Relaxed crystal structures

Sc6ZrS8 (Fm-3m), relaxed in r2SCAN:
{"group": "Fm-3m", "cell": {"a": 10.374}, "sites": [["Sc", "24d", 0, 0.25, 0.25], ["Zr", "4a", 0, 0, 0], ["S", "8c", 0.25, 0.25, 0.25], ["S", "24e", 0.2533, 0, 0]]}

Sc4AsS4 (I4/m), relaxed in r2SCAN:
{"group": "I4/m", "cell": {"a": 8.352, "c": 5.219}, "sites": [["Sc", "8h", 0.1023, 0.2945, 0], ["As", "2a", 0, 0, 0], ["S", "8h", 0.1901, 0.6023, 0]]}

CeSc2S4 (Cmcm), relaxed in r2SCAN:
{"group": "Cmcm", "cell": {"a": 3.787, "b": 12.251, "c": 12.711}, "sites": [["Ce", "4c", 0, 0.1179, 0.25], ["Sc", "8f", 0, 0.3703, 0.0628], ["S", "4a", 0, 0, 0], ["S", "4c", 0, 0.4452, 0.25], ["S", "8f", 0, 0.269, 0.6149]]}

Sc4As3S (Pm-3m), relaxed in r2SCAN:
{"group": "Pm-3m", "cell": {"a": 5.412}, "sites": [["Sc", "1b", 0.5, 0.5, 0.5], ["Sc", "3d", 0.5, 0, 0], ["As", "3c", 0, 0.5, 0.5], ["S", "1a", 0, 0, 0]]}
